Relaxed crystal structures

K2Ag2F9 (C2/m), relaxed in r2SCAN:
{"group": "I2/m", "cell": {"a": 6.084, "b": 11.423, "c": 5.878, "beta": 93.71}, "sites": [["F", "2a", 0, 0, 0], ["Ag", "2d", 0.5, 0, 0], ["Ag", "2c", 0, 0, 0.5], ["K", "4g", 0, 0.2436, 0], ["F", "8j", 0.1838, 0.1189, 0.6441], ["F", "8j", 0.3409, 0.1157, 0.1589]]}

Cs2Ag2F13 (P-1), relaxed in r2SCAN:
{"group": "P-1", "cell": {"a": 5.532, "b": 6.417, "c": 8.97, "alpha": 83.6, "beta": 71.15, "gamma": 87.12}, "sites": [["F", "1a", 0, 0, 0], ["Ag", "2i", 0.6466, 0.2482, 0.7593], ["Cs", "2i", 0.8376, 0.2681, 0.2667], ["F", "2i", 0.8625, 0.2777, 0.8832], ["F", "2i", 0.4362, 0.2248, 0.6328], ["F", "2i", 0.3631, 0.3451, 0.9204], ["F", "2i", 0.9314, 0.1574, 0.5955], ["F", "2i", 0.712, 0.5308, 0.6714], ["F", "2i", 0.5871, 0.9641, 0.8385]]}

Cs2Ag2F13 (P-1), relaxed in r2SCAN:
{"group": "P-1", "cell": {"a": 5.071, "b": 5.083, "c": 11.858, "alpha": 97.48, "beta": 96.63, "gamma": 98.83}, "sites": [["F", "1a", 0, 0, 0], ["Cs", "1e", 0.5, 0.5, 0], ["Cs", "1h", 0.5, 0.5, 0.5], ["Ag", "2i", 0.0213, 1.0156, 0.7312], ["F", "2i", 0.2234, 0.9199, 0.8607], ["F", "2i", 0.829, 0.1069, 0.6002], ["F", "2i", 0.9493, 0.3203, 0.8246], ["F", "2i", 0.0924, 0.7121, 0.6366], ["F", "2i", 0.7023, 0.8035, 0.7593], ["F", "2i", 0.342, 0.2273, 0.7042]]}

Cs2Ag2F13 (C2), relaxed in r2SCAN:
{"group": "C2", "cell": {"a": 6.13, "b": 9.384, "c": 10.856, "beta": 93.57}, "sites": [["Cs", "2a", 0, 0, 0], ["Cs", "2b", 0, 0.3513, 0.5], ["Ag", "4c", 0.0064, 0.6748, 0.2553], ["F", "2a", 0, 0.4657, 0], ["F", "4c", 0.0455, 0.4856, 0.8023], ["F", "4c", 0.0563, 0.861, 0.3165], ["F", "4c", 0.1836, 0.6387, 0.6173], ["F", "4c", 0.197, 0.7129, 0.1291], ["F", "4c", 0.2308, 0.7429, 0.8477], ["F", "4c", 0.2445, 0.6059, 0.3579]]}

Rb2Ag2F13 (C2), relaxed in r2SCAN:
{"group": "C2", "cell": {"a": 5.735, "b": 9.095, "c": 10.755, "beta": 96.29}, "sites": [["Rb", "2a", 0, 0, 0], ["Rb", "2b", 0, 0.3812, 0.5], ["Ag", "4c", 0.0211, 0.6874, 0.2545], ["F", "2a", 0, 0.4745, 0], ["F", "4c", 0.0197, 0.4884, 0.7975], ["F", "4c", 0.0612, 0.8838, 0.3093], ["F", "4c", 0.2005, 0.6579, 0.6297], ["F", "4c", 0.2436, 0.7193, 0.1401], ["F", "4c", 0.2186, 0.7473, 0.8695], ["F", "4c", 0.2614, 0.6265, 0.3787]]}
